Relaxed point defects in SiAl4C4 (P63cm)

Each is one defect in a periodic cell, named by the atoms that it adds and removes. Nearby atoms may have rearranged, and its site needn't be the most stable one. Unless it was free, the lattice is the bulk crystal's, which may come from another functional.

One interstitial C atom (Al72C73Si18, charge -1, atomic moments summing to 0.5 μB), loosely relaxed in r2SCAN:
163
Lattice="8.5118 4.9143 0 0 9.8286 0 0 0 21.6354" pbc="T T T"
Al 5.645 6.613 0.037
Al 2.88 8.208 0.038
Al 8.477 8.249 0.037
Al 8.479 11.443 0.039
Al 2.882 11.477 0.038
Al 5.648 13.076 0.039
Si 2.831 4.928 0.06
Si 8.505 4.928 0.064
Si 5.669 9.846 0.114
Al 1.883 3.286 1.873
Al 4.725 4.929 1.871
Al 1.885 6.568 1.873
Al 7.559 6.566 1.878
Al 1.884 9.842 1.882
Al 7.561 13.12 1.887
C 2.83 4.924 2
C 8.504 4.926 2.004
C 5.669 9.843 2.021
C 2.815 1.647 2.112
C 5.676 3.302 2.111
C 0.001 6.578 2.112
C 5.673 6.554 2.119
C 2.818 8.202 2.119
C 8.509 8.188 2.112
Al 4.731 8.221 2.196
Al 7.549 9.845 2.209
Al 4.729 11.472 2.212
Si 2.788 1.67 3.997
Si 0.028 3.261 3.997
Si 5.678 3.343 3.998
Al 2.832 4.93 4.034
Al 8.506 4.931 4.048
Si 5.688 6.525 4.007
Si 0.033 6.603 4
Si 2.784 8.201 4.007
Al 5.673 9.854 4.331
C 7.753 9.853 4.43
C 4.63 11.658 4.427
C 4.639 8.064 4.455
C 1.835 3.207 4.573
C 4.834 4.937 4.58
C 1.834 6.67 4.58
C 7.507 6.671 4.575
C 1.998 9.85 4.574
C 7.51 13.034 4.568
Al 4.677 8.104 6.406
Al 7.645 9.79 6.373
Al 4.648 11.527 6.369
Al 1.872 3.261 6.518
Al 4.738 4.911 6.523
Al 1.868 6.568 6.523
Al 7.528 6.592 6.52
Al 1.931 9.825 6.517
Al 7.532 13.064 6.511
C 5.669 9.836 6.563
C 2.832 1.635 7.519
C 2.825 4.911 7.484
C 8.498 4.907 7.483
C 5.661 6.562 7.53
C 2.84 8.193 7.528
C 8.496 8.192 7.522
C 8.484 11.446 7.519
C 5.656 13.081 7.518
C 5.65 9.8 8.053
Al 0.924 1.615 8.493
Al 3.775 3.259 8.504
Al 0.921 4.909 8.508
Al 6.627 4.904 8.501
Al 3.771 6.552 8.509
Al 0.921 8.199 8.497
Al 6.637 8.182 8.632
Al 3.755 9.854 8.63
Al 6.603 11.467 8.6
C 0.885 1.541 10.428
C 3.72 3.335 10.443
C 1.018 4.894 10.448
C 6.696 4.892 10.441
C 3.722 6.46 10.446
C 0.879 8.252 10.433
C 6.57 11.388 10.533
C 6.574 8.222 10.56
C 3.825 9.809 10.558
Al 2.8 1.642 10.898
Al 0.01 3.249 10.896
Al 5.653 3.277 10.886
Si 2.825 4.901 10.906
Al 0.002 6.547 10.886
Al 5.653 6.519 10.888
Al 2.803 8.162 10.89
Si 5.658 9.811 10.938
Si 8.503 14.732 10.914
Al 6.609 8.173 12.741
Al 3.762 9.817 12.741
Al 3.771 3.266 12.814
Al 0.931 4.906 12.794
C 2.825 4.908 12.843
Al 6.605 4.904 12.814
C 8.499 4.908 12.847
Al 3.771 6.544 12.812
Al 6.608 11.459 12.755
Al 0.932 1.63 12.877
Al 0.932 8.18 12.851
C 5.661 9.82 12.869
C 2.825 1.635 12.985
C 5.661 3.272 12.98
C 5.66 6.54 12.984
C 2.822 8.179 12.984
C 8.503 8.187 12.985
C 8.502 11.459 12.98
Al 2.821 4.906 14.893
Al 8.49 4.902 14.904
Si 5.665 6.543 14.869
Si 2.826 8.183 14.87
Si 8.485 8.186 14.871
Al 5.659 9.816 14.885
Si 2.835 11.448 14.871
Si 8.493 11.45 14.87
Si 5.661 13.089 14.869
C 0.98 1.711 15.385
C 3.822 3.17 15.4
C 0.823 4.901 15.404
C 6.498 4.899 15.398
C 3.819 6.627 15.401
C 0.982 8.085 15.391
C 6.66 8.079 15.405
C 3.657 9.813 15.405
C 6.658 11.544 15.398
Al 0.942 1.651 17.33
Al 3.78 3.262 17.34
Al 0.919 4.913 17.342
Al 6.59 4.913 17.337
Al 3.779 6.564 17.34
Al 0.943 8.173 17.334
Al 6.619 8.17 17.331
Al 3.749 9.827 17.331
Al 6.619 11.483 17.327
C 2.82 1.641 18.335
C 5.666 3.282 18.337
C 2.827 4.917 18.305
C 8.502 4.917 18.301
C 5.666 6.549 18.34
C 2.82 8.192 18.338
C 8.505 8.187 18.336
C 5.663 9.831 18.257
C 8.504 11.473 18.336
Al 1.885 3.286 19.331
Al 4.712 4.92 19.332
Al 7.563 6.55 19.33
Al 1.886 6.552 19.332
Al 4.735 8.223 19.305
Al 1.872 9.835 19.329
Al 7.523 9.836 19.303
Al 4.737 11.445 19.303
Al 7.562 13.117 19.328
C 4.776 8.302 21.205
C 7.453 9.851 21.2
C 4.78 11.393 21.2
C 1.928 3.367 21.258
C 4.639 4.936 21.26
C 1.932 6.497 21.259
C 7.603 6.5 21.256
C 1.803 9.849 21.256
C 7.602 13.194 21.253

One interstitial Al atom (Al73C72Si18, charge +3), loosely relaxed in r2SCAN:
163
Lattice="8.5118 4.9143 0 0 9.8286 0 0 0 21.6354" pbc="T T T"
Si 8.446 4.918 0.046
Al 8.498 8.19 0.045
Si 5.676 9.833 0.018
Al 8.498 11.477 0.046
Si 2.844 4.92 0.088
Al 4.768 8.084 1.678
Al 1.804 9.833 1.695
Al 4.763 11.575 1.68
Al 1.913 3.242 1.906
Al 1.914 6.596 1.906
C 2.829 4.915 2.021
Al 4.727 4.916 1.977
C 8.484 4.914 1.995
Al 7.567 6.563 2.004
Al 7.533 9.832 1.957
Al 7.566 13.097 2.011
C 5.681 3.291 2.125
C 5.684 6.533 2.125
C 5.572 9.828 2.063
C 0.01 3.282 2.156
C 0.012 6.544 2.156
C 2.887 8.275 2.21
C 2.885 11.383 2.212
Al 3.841 9.829 3.121
Si 5.665 3.272 4.026
Si 5.673 6.568 4.024
Si 0.009 3.287 4.055
Al 2.83 4.919 4.072
Si 0.014 6.553 4.055
Al 0.013 9.832 4.056
Si 2.766 1.759 4.189
Si 2.76 8.084 4.19
Al 5.863 9.832 4.345
C 1.817 3.24 4.638
C 4.825 4.925 4.563
C 1.818 6.61 4.638
C 7.515 6.666 4.561
C 4.65 8.164 4.602
C 2.041 9.836 4.613
C 7.756 9.836 4.64
C 4.654 11.523 4.607
C 7.517 13.013 4.559
Al 4.748 4.918 6.529
Al 7.559 6.571 6.527
Al 7.56 13.094 6.525
Al 1.877 3.283 6.594
Al 1.876 6.553 6.594
Al 4.712 8.177 6.582
Al 1.925 9.832 6.583
Al 7.64 9.831 6.601
Al 4.712 11.49 6.584
C 2.84 1.644 7.548
C 5.675 3.278 7.517
C 2.839 4.915 7.503
C 5.674 6.555 7.515
C 2.839 8.187 7.547
C 0.006 9.829 7.467
C 5.687 9.829 7.477
C 0.006 3.273 7.55
C 0.006 6.558 7.55
Al 0.931 1.623 8.545
Al 3.783 3.3 8.55
Al 6.636 4.913 8.522
Al 3.785 6.529 8.548
Al 0.93 8.206 8.546
Al 6.619 8.193 8.541
Al 6.621 11.463 8.54
Al 0.971 4.914 8.574
Al 3.8 9.828 8.555
C 6.711 4.904 10.441
C 0.9 1.552 10.46
C 3.737 3.348 10.464
C 1.035 4.904 10.479
C 3.74 6.466 10.463
C 0.896 8.261 10.461
C 6.57 8.258 10.456
C 3.873 9.818 10.466
C 6.573 11.382 10.455
Al 2.836 1.637 10.878
Si 2.841 4.911 10.931
Si 8.507 4.911 10.923
Al 5.677 6.543 10.882
Al 2.836 8.183 10.878
Al 8.508 8.182 10.884
Si 5.678 9.825 10.923
Al 8.507 11.465 10.884
Al 5.679 13.104 10.882
C 0 0.002 12.847
Al 0.948 1.638 12.792
Al 3.784 3.272 12.786
Al 0.944 4.913 12.781
Al 6.618 4.913 12.818
Al 3.785 6.555 12.792
Al 0.948 8.188 12.785
Al 6.621 8.187 12.794
Al 3.782 9.827 12.774
C 5.676 9.83 12.848
Al 6.621 11.467 12.802
C 2.84 4.916 12.851
C 0.001 3.277 12.97
C 5.675 3.278 12.971
C 0.002 6.555 12.97
C 5.676 6.555 12.972
C 2.839 8.194 12.972
C 2.84 11.467 12.972
Al 2.834 4.911 14.878
Si 0.003 6.544 14.856
Si 5.673 6.549 14.861
Si 2.834 8.188 14.859
Si 8.509 8.188 14.856
Al 0.004 9.825 14.882
Al 5.669 9.825 14.88
Si 2.839 11.459 14.859
Si 5.668 13.098 14.86
C 0.997 1.723 15.395
C 3.833 3.172 15.399
C 0.834 4.906 15.392
C 6.51 4.906 15.391
C 3.831 6.636 15.397
C 1 8.085 15.397
C 6.673 8.089 15.395
C 3.669 9.821 15.41
C 6.67 11.547 15.392
Al 0.953 1.66 17.316
Al 3.783 3.262 17.321
Al 0.918 4.915 17.314
Al 6.6 4.913 17.315
Al 3.781 6.565 17.319
Al 0.953 8.167 17.318
Al 6.634 8.179 17.316
Al 3.762 9.828 17.334
Al 6.633 11.475 17.315
C 0.001 0 18.304
C 2.825 4.915 18.319
C 5.672 9.828 18.335
C 2.832 1.64 18.399
C 5.672 6.553 18.36
C 2.833 8.188 18.397
C 8.509 8.198 18.368
C 8.509 11.458 18.367
C 5.672 13.102 18.359
Al 1.882 3.314 19.311
Al 4.7 4.917 19.29
Al 1.884 6.521 19.312
Al 7.581 6.546 19.288
Al 4.754 8.192 19.289
Al 1.844 9.832 19.287
Al 7.552 9.832 19.321
Al 4.754 11.469 19.289
Al 7.58 13.115 19.288
C 4.626 4.924 21.228
C 7.624 6.489 21.223
C 7.621 13.183 21.223
C 1.927 3.367 21.276
C 1.93 6.479 21.275
C 4.781 8.255 21.253
C 1.785 9.839 21.253
C 7.464 9.839 21.285
C 4.781 11.416 21.253
Al 2.823 1.657 21.487
Al 2.824 8.183 21.49
Al 5.716 3.344 21.597
Al 5.717 6.49 21.595

One interstitial Si atom (Al72C72Si19, charge +4), loosely relaxed in r2SCAN:
163
Lattice="8.5118 4.9143 0 0 9.8286 0 0 0 21.6354" pbc="T T T"
Al 2.831 1.639 0.042
Al 0.007 3.276 0.034
Al 5.679 3.28 0.035
Al 0.004 6.569 0.033
Al 5.676 6.564 0.036
Al 2.834 8.206 0.041
Si 0.006 0.006 0.079
Si 2.834 4.919 0.077
Si 5.667 9.835 0.078
Al 4.729 4.92 1.918
Al 1.889 6.557 1.941
Al 7.565 6.559 1.943
Al 7.567 9.833 1.902
Al 4.727 11.474 1.941
Al 1.889 3.28 1.955
C 2.836 4.916 1.996
C 8.51 4.916 1.996
Al 4.728 8.193 1.951
Al 1.893 9.833 1.992
C 5.673 9.83 2.002
Al 7.564 13.107 1.954
C 2.837 1.641 2.118
C 5.671 3.28 2.116
C 5.672 6.552 2.117
C 2.836 8.189 2.118
C 8.507 8.195 2.123
C 8.509 11.465 2.123
Si 2.842 1.649 4
Si 5.668 3.292 3.995
Al 2.844 4.922 4.017
Al 8.504 4.922 4.024
Si 0 6.552 4.007
Si 5.675 6.554 3.995
Si 2.836 8.195 4
Si 8.506 8.207 4.007
Al 5.684 9.837 4.029
C 1.841 3.199 4.533
C 1.838 6.656 4.537
C 7.509 6.662 4.534
C 4.679 8.109 4.531
C 1.999 9.84 4.515
C 4.676 11.576 4.535
C 7.511 13.023 4.53
C 4.839 4.926 4.551
C 7.68 9.84 4.58
Al 1.895 3.302 6.448
Al 1.893 6.529 6.45
Al 7.512 6.569 6.447
Al 4.749 8.14 6.445
Al 1.91 9.832 6.428
Al 4.744 11.524 6.449
Al 7.51 13.095 6.445
Al 4.741 4.916 6.473
Al 7.587 9.832 6.509
C 8.499 4.917 7.431
C 2.837 1.641 7.487
C 5.674 3.276 7.516
C 2.827 4.916 7.463
C 5.673 6.555 7.515
C 2.835 8.196 7.489
C 8.503 8.2 7.546
C 5.691 9.829 7.489
C 8.504 11.462 7.545
Al 0.902 1.667 8.335
Al 0.898 8.162 8.332
Al 3.866 9.828 8.322
Al 3.771 3.293 8.466
Al 0.987 4.911 8.516
Al 6.627 4.913 8.465
Al 3.773 6.532 8.463
Al 6.599 8.178 8.504
Al 6.6 11.476 8.504
Si 1.97 9.814 9.988
C 0.984 1.451 10.37
C 3.755 3.384 10.392
C 6.693 4.905 10.404
C 3.764 6.424 10.388
C 0.977 8.362 10.371
C 3.73 9.82 10.375
C 1.059 4.905 10.479
C 6.55 8.238 10.467
C 6.555 11.403 10.469
Al 0.02 3.262 10.873
Al 5.64 3.324 10.917
Si 2.894 4.909 10.945
Al 5.643 6.494 10.917
Al 0.021 6.562 10.871
Si 5.666 9.825 10.924
Al 2.943 1.842 11.102
Si 8.349 4.914 11.058
Al 2.96 7.97 11.106
Al 0.956 4.915 12.735
Al 6.614 8.185 12.733
Al 6.617 11.469 12.733
C 5.646 9.831 12.83
C 2.843 4.915 12.887
C 8.508 4.918 12.896
C 2.845 1.657 13.038
C 0.003 6.561 12.96
C 5.686 6.561 13.013
C 2.849 8.172 13.039
C 8.511 8.19 12.959
C 5.687 13.098 13.013
Al 3.806 3.314 13.147
Al 6.601 4.912 13.093
Al 0.942 8.192 13.142
Al 3.779 9.827 13.144
Al 0.94 1.638 13.151
Al 3.807 6.507 13.158
Si 5.711 6.585 14.919
Si 8.478 8.232 14.889
Al 5.735 9.825 14.942
Si 8.485 11.421 14.888
Si 5.706 13.061 14.918
Si 2.845 1.645 14.961
Al 2.767 4.911 14.983
Al 8.497 4.912 15.047
Si 2.842 8.174 14.962
C 0.987 1.731 15.375
C 3.839 3.187 15.392
C 0.81 4.909 15.428
C 6.512 4.906 15.393
C 3.838 6.622 15.391
C 0.99 8.081 15.377
C 6.68 8.102 15.434
C 3.694 9.82 15.381
C 6.68 11.536 15.43
Al 0.946 1.671 17.357
Al 3.799 3.269 17.363
Al 0.907 4.915 17.383
Al 6.587 4.914 17.365
Al 3.798 6.556 17.363
Al 0.948 8.156 17.359
Al 6.635 8.18 17.385
Al 3.783 9.827 17.36
Al 6.635 11.473 17.382
C -0.001 0.003 18.246
C 2.839 1.641 18.297
C 0.002 3.275 18.339
C 5.671 3.281 18.324
C 2.838 4.916 18.27
C 0.002 6.558 18.339
C 5.671 6.55 18.323
C 2.839 8.191 18.297
C 5.674 9.831 18.29
Al 1.902 3.291 19.339
Al 1.903 6.543 19.341
Al 7.575 6.538 19.342
Al 4.733 8.205 19.341
Al 1.877 9.833 19.322
Al 4.734 11.458 19.342
Al 7.574 13.124 19.339
Al 4.714 4.918 19.35
Al 7.55 9.832 19.359
C 1.94 3.362 21.246
C 1.943 6.487 21.249
C 7.615 6.483 21.249
C 4.772 8.278 21.249
C 1.801 9.842 21.229
C 7.612 13.195 21.246
C 4.64 4.927 21.257
C 7.478 9.842 21.266
C 4.774 11.4 21.25

One interstitial Si atom (Al72C72Si19, charge +2), loosely relaxed in r2SCAN:
163
Lattice="8.5118 4.9143 0 0 9.8286 0 0 0 21.6354" pbc="T T T"
Al 2.829 1.648 0.045
Al 0.007 3.273 0.039
Al 0.001 6.568 0.039
Al 5.673 6.568 0.037
Al 2.833 8.195 0.045
Al 5.677 13.103 0.036
Si 2.823 4.918 0.078
Si 8.507 4.918 0.08
Si 5.66 9.832 0.079
Al 4.724 4.918 1.9
Al 7.56 9.831 1.906
Al 1.884 3.28 2.005
C 2.832 4.914 1.996
C 8.506 4.914 1.999
Al 1.884 6.555 1.981
Al 7.56 6.557 1.967
Al 4.724 8.191 1.985
Al 1.888 9.832 1.969
C 5.668 9.828 1.997
Al 4.724 11.472 1.966
Al 7.56 13.106 1.984
C 2.832 1.638 2.119
C 5.665 3.282 2.115
C 5.667 6.546 2.116
C 2.83 8.19 2.119
C 8.501 8.194 2.119
C 8.502 11.461 2.119
Si 2.839 1.643 4.01
Si 5.664 3.29 4.003
Al 2.849 4.921 4.03
Al 8.507 4.92 4.042
Si 5.671 6.551 4.003
Si 2.83 8.198 4.01
Si 8.496 8.21 4.011
Al 5.686 9.835 4.036
Si 8.504 11.46 4.011
C 1.835 3.203 4.517
C 1.832 6.649 4.522
C 7.506 6.664 4.528
C 4.682 8.112 4.516
C 1.997 9.839 4.527
C 4.679 11.57 4.522
C 7.508 13.017 4.523
C 4.839 4.924 4.562
C 7.673 9.838 4.573
Al 1.9 3.292 6.448
Al 4.725 8.134 6.447
Al 4.744 4.913 6.496
Al 1.906 6.539 6.451
Al 7.517 6.562 6.457
Al 1.904 9.829 6.452
Al 7.58 9.834 6.513
Al 4.729 11.524 6.452
Al 7.515 13.1 6.454
C 2.859 1.69 7.417
C 8.451 4.914 7.371
C 2.864 8.132 7.407
C 5.672 3.278 7.515
C 2.825 4.913 7.458
C 5.674 6.555 7.517
C 8.511 8.188 7.531
C 5.667 9.834 7.473
C 8.505 11.472 7.536
Al 0.944 8.218 8.347
Al 3.782 9.824 8.337
Al 0.943 1.61 8.354
Al 3.757 3.279 8.453
Al 0.975 4.911 8.495
Al 6.644 4.912 8.464
Al 3.761 6.546 8.454
Al 6.588 8.187 8.491
Al 6.591 11.465 8.491
Si 1.931 9.819 9.829
C 0.946 1.478 10.424
C 3.738 3.376 10.39
C 6.683 4.903 10.417
C 3.744 6.43 10.39
C 0.945 8.336 10.416
C 3.744 9.816 10.39
C 1.04 4.904 10.466
C 6.536 8.244 10.46
C 6.541 11.394 10.463
Al 0.012 6.577 10.849
Al 0.011 3.245 10.851
Al 5.629 3.314 10.888
Si 2.875 4.907 10.924
Al 5.631 6.502 10.889
Si 5.619 9.824 10.915
Si 8.365 4.911 11.047
Al 2.921 1.802 11.066
Al 2.93 8.011 11.067
Al 0.936 4.912 12.698
Al 6.608 8.189 12.705
Al 6.609 11.462 12.699
C 5.648 9.829 12.841
C 2.826 4.913 12.875
C 8.49 4.914 12.896
Al 0.926 1.643 13.041
C 2.833 1.652 13.023
Al 6.584 4.91 13.02
C 5.676 6.564 13
Al 0.928 8.18 13.04
C 2.836 8.174 13.024
C 8.496 8.198 12.964
C 8.496 11.46 12.964
C 5.676 13.091 13.001
Al 3.792 3.307 13.092
Al 3.794 6.512 13.094
Al 3.775 9.825 13.087
Si 2.825 1.639 14.933
Si 5.7 6.581 14.901
Si 2.823 8.174 14.933
Si 8.473 8.223 14.872
Al 5.725 9.825 14.914
Si 8.477 11.422 14.872
Si 5.695 13.061 14.901
Al 2.756 4.91 14.952
Al 8.488 4.911 14.99
C 0.976 1.727 15.375
C 3.825 3.183 15.382
C 0.801 4.906 15.431
C 6.5 4.904 15.391
C 3.825 6.622 15.381
C 0.979 8.081 15.375
C 6.671 8.098 15.432
C 3.679 9.818 15.375
C 6.669 11.538 15.434
Al 0.937 1.663 17.344
Al 3.79 3.267 17.346
Al 3.789 6.554 17.346
Al 0.939 8.16 17.345
Al 3.771 9.826 17.345
Al 0.9 4.913 17.371
Al 6.58 4.912 17.352
Al 6.626 8.179 17.373
Al 6.625 11.472 17.373
C 2.83 1.639 18.301
C 5.66 3.281 18.326
C 2.833 4.915 18.271
C 8.502 4.915 18.257
C 5.661 6.549 18.324
C 2.83 8.189 18.3
C 8.505 8.187 18.339
C 5.665 9.83 18.29
C 8.505 11.47 18.34
Al 1.894 3.289 19.328
Al 4.705 4.916 19.346
Al 1.895 6.542 19.331
Al 7.568 6.537 19.334
Al 4.724 8.204 19.331
Al 1.87 9.831 19.322
Al 4.724 11.456 19.334
Al 7.567 13.123 19.332
Al 7.543 9.83 19.354
C 1.935 3.362 21.235
C 1.937 6.485 21.24
C 7.611 6.482 21.243
C 4.766 8.277 21.24
C 1.797 9.84 21.237
C 4.769 11.398 21.244
C 7.608 13.193 21.24
C 4.635 4.926 21.257
C 7.473 9.84 21.262

One interstitial Si atom (Al72C72Si19, charge +3, atomic moments summing to 0.4 μB), loosely relaxed in r2SCAN:
163
Lattice="8.5118 4.9143 0 0 9.8286 0 0 0 21.6354" pbc="T T T"
Al 2.833 1.639 0.047
Al 0.009 3.276 0.039
Al 5.68 3.28 0.04
Al 0.005 6.568 0.039
Al 5.678 6.565 0.04
Al 2.836 8.206 0.046
Si 0.008 0.005 0.083
Si 2.835 4.92 0.081
Si 5.668 9.835 0.083
Al 4.731 4.919 1.922
Al 7.567 9.833 1.913
C 0 0.001 2.001
Al 1.889 3.28 1.967
C 2.838 4.916 2
Al 1.89 6.556 1.955
Al 7.566 6.559 1.953
Al 4.729 8.192 1.965
Al 1.894 9.833 2.006
C 5.674 9.83 2.003
Al 4.729 11.474 1.955
Al 7.565 13.106 1.965
C 2.838 1.641 2.122
C 5.672 3.281 2.12
C 5.674 6.55 2.12
C 2.837 8.189 2.122
C 8.508 8.195 2.125
C 8.509 11.464 2.125
Si 2.845 1.651 4.01
Si 5.671 3.29 4.004
Al 2.846 4.921 4.027
Al 8.504 4.922 4.037
Si 0.001 6.549 4.013
Si 5.678 6.554 4.003
Si 2.84 8.193 4.009
Si 8.506 8.21 4.013
Al 5.687 9.836 4.036
C 1.841 3.201 4.531
C 1.839 6.654 4.534
C 7.512 6.664 4.535
C 4.685 8.11 4.528
C 2.001 9.84 4.519
C 4.682 11.574 4.533
C 7.514 13.021 4.532
C 4.842 4.925 4.558
C 7.679 9.84 4.577
Al 4.739 8.137 6.449
Al 1.913 9.831 6.439
Al 1.902 3.297 6.453
Al 4.746 4.915 6.487
Al 1.905 6.536 6.454
Al 7.519 6.567 6.455
Al 7.588 9.833 6.511
Al 4.739 11.525 6.455
Al 7.517 13.098 6.453
C 8.486 4.916 7.411
C 2.851 1.664 7.462
C 5.677 3.277 7.517
C 2.829 4.915 7.463
C 5.678 6.556 7.517
C 2.854 8.165 7.456
C 8.51 8.197 7.54
C 5.685 9.832 7.482
C 8.508 11.466 7.541
Al 0.92 1.65 8.348
Al 0.919 8.179 8.343
Al 3.842 9.826 8.332
Al 3.769 3.288 8.467
Al 0.984 4.913 8.511
Al 6.638 4.913 8.469
Al 3.772 6.538 8.465
Al 6.599 8.185 8.502
Al 6.6 11.47 8.502
Si 1.955 9.819 9.907
C 0.968 1.467 10.393
C 3.75 3.38 10.398
C 6.692 4.905 10.414
C 3.757 6.429 10.394
C 0.965 8.351 10.39
C 3.739 9.819 10.382
C 1.052 4.906 10.477
C 6.547 8.241 10.467
C 6.552 11.4 10.469
Al 0.021 3.251 10.868
Al 5.638 3.321 10.908
Si 2.889 4.909 10.939
Al 5.64 6.499 10.908
Al 0.022 6.574 10.865
Si 5.643 9.826 10.921
Al 2.93 1.821 11.089
Si 8.364 4.915 11.056
Al 2.945 7.994 11.09
Al 0.95 4.914 12.717
Al 6.615 8.188 12.717
Al 6.617 11.466 12.716
C 5.65 9.831 12.838
C 2.839 4.916 12.886
C 8.505 4.917 12.9
C 2.842 1.655 13.036
C 5.686 6.564 13.012
C 2.846 8.174 13.036
C 8.507 8.195 12.966
C 8.509 11.469 12.966
C 5.686 13.095 13.012
Al 0.937 1.641 13.12
Al 3.803 3.311 13.124
Al 6.598 4.912 13.065
Al 3.805 6.512 13.133
Al 0.939 8.187 13.109
Al 3.78 9.827 13.118
Si 5.71 6.584 14.915
Si 8.477 8.233 14.885
Al 5.735 9.825 14.929
Si 8.483 11.419 14.884
Si 5.705 13.061 14.914
Si 2.841 1.642 14.953
Al 2.766 4.911 14.971
Al 8.497 4.911 15.026
Si 2.838 8.176 14.953
C 0.985 1.731 15.379
C 3.837 3.185 15.394
C 0.811 4.908 15.438
C 6.511 4.906 15.397
C 3.836 6.624 15.391
C 0.988 8.08 15.38
C 6.679 8.101 15.441
C 3.692 9.82 15.384
C 6.678 11.538 15.439
Al 0.945 1.67 17.355
Al 3.798 3.268 17.361
Al 0.909 4.914 17.385
Al 6.588 4.914 17.363
Al 3.797 6.557 17.359
Al 0.947 8.157 17.356
Al 6.635 8.18 17.386
Al 3.783 9.827 17.357
Al 6.634 11.475 17.384
C -0.001 0.003 18.254
C 2.838 1.641 18.303
C 0.002 3.274 18.346
C 5.67 3.283 18.331
C 2.84 4.917 18.277
C 0.002 6.558 18.346
C 5.671 6.55 18.33
C 2.839 8.191 18.302
C 5.674 9.831 18.297
Al 1.903 3.29 19.339
Al 1.904 6.545 19.341
Al 7.576 6.538 19.342
Al 4.731 8.205 19.34
Al 1.877 9.833 19.321
Al 4.733 11.458 19.342
Al 7.575 13.125 19.34
Al 4.714 4.918 19.351
Al 7.55 9.832 19.361
C 1.942 3.363 21.247
C 4.773 8.278 21.249
C 1.802 9.842 21.23
C 7.613 13.196 21.248
C 4.642 4.928 21.26
C 1.944 6.487 21.25
C 7.617 6.483 21.251
C 7.479 9.842 21.267
C 4.775 11.4 21.252

C in place of one Al atom (Al71C73Si18, charge +1), loosely relaxed in r2SCAN:
162
Lattice="8.5118 4.9143 0 0 9.8286 0 0 0 21.6354" pbc="T T T"
Al 0.003 3.286 0.049
Al 0.003 6.55 0.047
Si 0.095 9.833 0.001
Si 2.842 4.918 0.103
Al 5.68 6.562 0.057
Si 5.678 9.834 0.1
Al 5.678 13.101 0.061
Al 7.646 13.135 1.949
Al 1.879 3.2 1.966
C 2.821 4.913 2.026
Al 4.732 4.915 1.956
Al 7.64 6.526 1.951
Al 1.879 6.636 1.955
Al 4.668 8.238 1.962
C 0.381 9.824 2.014
C 5.679 9.825 2.025
Al 7.57 9.831 1.959
Al 4.668 11.421 1.982
C 5.682 6.562 2.147
C 8.507 8.192 2.147
C 1.893 9.831 2.079
C 8.51 11.462 2.147
C 5.685 13.091 2.147
C 2.646 8.514 2.15
C 2.65 11.142 2.156
Si 5.673 3.288 4.04
Si 0.001 6.558 4.035
Si 5.675 6.554 4.04
Si 8.506 8.199 4.036
Al 2.837 4.919 4.062
Si 2.8 8.256 4.128
Al 5.683 9.828 4.062
Si 2.804 11.414 4.128
Al 0.059 9.831 4.155
C 4.657 11.566 4.548
C 1.847 3.181 4.555
C 4.835 4.922 4.571
C 7.517 6.645 4.562
C 1.846 6.67 4.557
C 4.661 8.11 4.555
C 7.679 9.838 4.576
C 7.522 13.036 4.561
C 1.998 9.837 4.731
Al 1.887 3.259 6.517
Al 4.746 4.916 6.518
Al 1.887 6.575 6.519
Al 7.556 6.567 6.521
Al 4.712 8.176 6.516
Al 7.587 9.831 6.521
Al 4.708 11.486 6.515
Al 7.558 13.096 6.521
Al 1.911 9.831 6.636
C 0.001 3.275 7.518
C 2.834 4.914 7.469
C 8.501 4.915 7.504
C 0.001 6.555 7.518
C 5.673 6.554 7.518
C 5.67 9.829 7.467
C 5.673 13.102 7.515
C 2.841 1.649 7.554
C 2.842 8.181 7.555
Al 0.925 1.643 8.533
Al 3.773 3.286 8.52
Al 0.965 4.912 8.51
Al 6.636 4.913 8.519
Al 3.774 6.539 8.52
Al 0.926 8.183 8.534
Al 6.607 8.2 8.51
Al 3.82 9.826 8.533
Al 6.607 11.455 8.508
C 3.735 3.347 10.445
C 1.035 4.904 10.438
C 6.707 4.903 10.445
C 3.738 6.465 10.446
C 6.57 8.26 10.437
C 6.573 11.381 10.436
C 0.898 1.554 10.454
C 0.895 8.258 10.454
C 3.872 9.818 10.454
Si 2.837 4.91 10.91
Al 5.673 6.547 10.866
Al 2.837 8.184 10.868
Al 8.509 8.188 10.867
Si 5.676 9.824 10.91
Al 2.836 11.464 10.869
Al 8.508 11.459 10.866
Al 5.674 13.1 10.866
Si 8.509 14.739 10.914
C 0 0.001 12.84
Al 0.947 1.639 12.794
Al 3.785 3.273 12.784
Al 0.944 4.912 12.78
C 2.837 4.915 12.838
Al 6.617 4.912 12.785
Al 3.786 6.551 12.787
Al 0.947 8.184 12.785
Al 6.621 8.186 12.781
Al 3.782 9.826 12.789
C 5.679 9.83 12.838
Al 6.621 11.467 12.786
C 2.84 1.64 12.964
C -0.001 3.281 12.964
C 0 6.55 12.965
C 5.677 6.555 12.964
C 2.839 8.19 12.964
C 5.676 13.104 12.965
Al 2.838 4.911 14.881
Si 0.001 6.543 14.86
Si 5.675 6.544 14.859
Si 2.836 8.183 14.858
Si 8.508 8.188 14.859
Al 5.679 9.825 14.881
Si 2.842 11.462 14.858
Si 5.671 13.101 14.86
Al 8.509 14.739 14.882
C 0.996 1.722 15.383
C 3.838 3.177 15.393
C 0.836 4.906 15.405
C 6.507 4.906 15.393
C 3.835 6.63 15.392
C 0.998 8.085 15.385
C 6.674 8.086 15.402
C 3.678 9.819 15.384
C 6.671 11.549 15.402
Al 0.94 1.68 17.313
Al 3.794 3.256 17.331
Al 0.938 4.913 17.345
Al 6.607 4.913 17.33
Al 3.794 6.569 17.33
Al 0.941 8.146 17.315
Al 6.629 8.166 17.342
Al 3.799 9.826 17.313
Al 6.628 11.489 17.342
C 2.849 1.65 18.323
C 2.839 4.915 18.328
C 8.496 4.915 18.271
C 2.85 8.178 18.323
C 5.677 9.829 18.321
C 0.005 3.273 18.372
C 0.004 6.556 18.376
C 5.679 6.552 18.373
C 5.68 13.103 18.377
Al 1.879 9.833 19.186
Al 1.911 3.281 19.337
Al 4.717 4.917 19.34
Al 7.583 6.53 19.338
Al 1.913 6.551 19.336
Al 4.733 8.204 19.334
Al 7.551 9.831 19.327
Al 4.731 11.457 19.335
Al 7.582 13.134 19.341
C 1.804 9.841 21.058
C 1.951 3.344 21.292
C 4.647 4.924 21.281
C 1.955 6.501 21.292
C 7.631 6.468 21.292
C 4.76 8.277 21.287
C 7.477 9.839 21.263
C 4.762 11.394 21.288
C 7.629 13.207 21.298
Al 2.797 8.272 21.595
Al 2.801 11.398 21.602
